Relaxed structures: R-3 TiNb3O6(10-11) on F-43m AlSb(110)

2 cells of TiNb3O6(10-11) on 3 of AlSb(110), with [1-210] along [1-1-2]; the film is strained by +0.5% and −4.5% in the plane and +1.5% along its normal. The learned potential PET-MAD placed the film on the substrate, for up to three pairs of terminations. DFT then relaxed up to 6 Å on each side of the interface, with the rest of the substrate held and the rest of the film rigid, and the same atoms of each slab alone.

The strained slab of R-3 TiNb3O6(10-11) alone (48 Nb, 96 O and 16 Ti atoms), relaxed in r2SCAN+rVV10:
160
Lattice="4.3594 6.1652 0 -8.7189 6.1652 0 0 0 38.4" pbc="T T F"
O -7.266 5.592 7.188
O -0.727 5.592 7.188
O -4.53 4.297 7.647
O 2.01 4.297 7.647
Nb -0.032 3.935 7.911
Nb -2.212 10.1 7.911
O -1.896 3.203 8.138
O -4.076 9.368 8.138
Ti -3.658 2.711 8.322
Ti -5.838 8.876 8.322
O 0.931 2.129 8.537
O -1.249 8.294 8.537
O -5.378 7.096 8.732
O 1.161 7.096 8.732
Nb -7.276 6.275 9.008
Nb -0.737 6.275 9.008
Nb -4.72 5.331 9.46
Nb 1.82 5.331 9.46
O -2.633 5.82 9.615
O 3.906 5.82 9.615
O -3.83 3.408 10.068
Nb -1.747 3.958 10.139
O -6.009 9.573 10.068
Nb -3.927 10.123 10.139
Nb 0.751 2.942 10.539
Nb -1.429 9.107 10.539
O -1.121 2.165 10.855
O -3.301 8.331 10.855
O -7.404 7.119 11.105
O -0.865 7.118 11.105
O -4.549 6.016 11.441
O 1.991 6.016 11.441
Ti -0.629 0.495 11.568
Ti -2.809 6.66 11.568
Nb -6.434 5.394 11.653
Nb 0.106 5.394 11.653
O -1.919 4.837 12.012
O -4.099 11.002 12.012
O 0.826 3.572 12.467
O -1.353 9.738 12.467
O -0.512 0.845 13.391
O -2.691 7.01 13.391
O -6.488 5.762 13.85
O 0.052 5.762 13.85
Nb -1.979 5.208 14.205
Nb -4.159 11.373 14.205
Ti 0.944 3.942 14.292
Ti -1.235 10.107 14.292
O -3.874 4.584 14.43
O 2.666 4.584 14.43
O -1.007 3.502 14.795
O -3.186 9.667 14.795
O 1.389 2.265 15.01
O -0.791 8.43 15.01
Nb -0.486 1.464 15.339
Nb -2.666 7.629 15.339
Nb -6.647 6.671 15.721
Nb -0.108 6.671 15.721
O -4.567 7.171 15.868
O 1.972 7.171 15.868
O -5.777 4.798 16.265
O 0.762 4.798 16.265
Nb -3.695 5.295 16.411
Nb 2.844 5.295 16.411
Nb -1.139 4.331 16.793
Nb -3.318 10.496 16.793
O -3.02 3.526 17.119
O -5.2 9.692 17.119
O -0.618 2.296 17.335
O -2.798 8.461 17.335
O -6.476 7.38 17.699
O 0.063 7.38 17.699
Ti -2.571 1.857 17.838
Ti -4.751 8.022 17.838
Nb 0.351 0.587 17.924
Nb -1.829 6.753 17.924
O -3.853 6.202 18.286
O 2.686 6.202 18.286
O -1.121 4.949 18.739
O -3.3 11.114 18.739
O -2.459 2.221 19.663
O -4.638 8.386 19.663
O 0.284 0.973 20.122
O -1.895 7.138 20.122
Nb -3.926 6.585 20.477
Nb 2.613 6.585 20.477
Ti -1.003 5.319 20.564
Ti -3.182 11.484 20.564
O -5.821 5.961 20.703
O 0.719 5.961 20.703
O -2.954 4.879 21.067
O -5.133 11.044 21.067
O -0.558 3.642 21.282
O -2.738 9.807 21.282
Nb -2.433 2.841 21.612
Nb -4.613 9.006 21.612
Nb 0.124 1.883 21.993
Nb -2.055 8.048 21.993
O -6.514 8.548 22.141
O 0.025 8.548 22.141
O -7.724 6.175 22.538
O -1.185 6.175 22.538
Nb -5.642 6.671 22.683
Nb 0.897 6.671 22.683
Nb -3.086 5.707 23.065
Nb 3.454 5.707 23.065
O -4.967 4.903 23.391
O 1.572 4.903 23.391
O -2.565 3.672 23.608
O -4.745 9.838 23.608
O 0.296 2.591 23.972
O -1.884 8.756 23.972
Ti -4.518 3.233 24.11
Ti 2.021 3.233 24.11
Nb -1.596 1.964 24.197
Nb -3.776 8.129 24.197
O -5.8 7.578 24.558
O 0.739 7.578 24.558
O -3.067 6.326 25.012
O 3.472 6.326 25.012
O -4.405 3.598 25.936
O 2.134 3.598 25.936
O -1.666 2.345 26.386
O -3.846 8.511 26.386
Ti -2.948 6.688 26.831
Ti 3.591 6.688 26.831
Nb -5.856 7.945 26.759
Nb 0.683 7.945 26.759
O -7.752 7.337 26.978
O -1.212 7.337 26.978
O -4.883 6.235 27.334
O 1.656 6.235 27.334
O -2.451 5.03 27.549
O -4.63 11.195 27.549
Nb -4.31 4.219 27.87
Nb 2.229 4.219 27.87
Nb -1.837 3.24 28.249
Nb -4.017 9.406 28.249
O 0.268 3.739 28.321
O -1.911 9.905 28.321
O -0.937 1.384 28.803
O -3.117 7.55 28.803
Nb 1.174 1.847 28.952
Nb -1.006 8.012 28.952
Nb -4.985 7.082 29.419
Nb 1.554 7.082 29.419
O -6.861 6.25 29.677
O -0.322 6.25 29.677
O -4.488 5.065 29.89
O 2.052 5.065 29.89
Ti 0.106 4.428 30.067
Ti -2.074 10.593 30.067
O -1.68 4.036 30.251
O -3.86 10.202 30.251
Nb -3.542 3.27 30.481
Nb -5.722 9.436 30.481
O 0.95 2.878 30.792
O -1.23 9.043 30.792
O -4.995 7.804 31.219
O 1.544 7.804 31.219
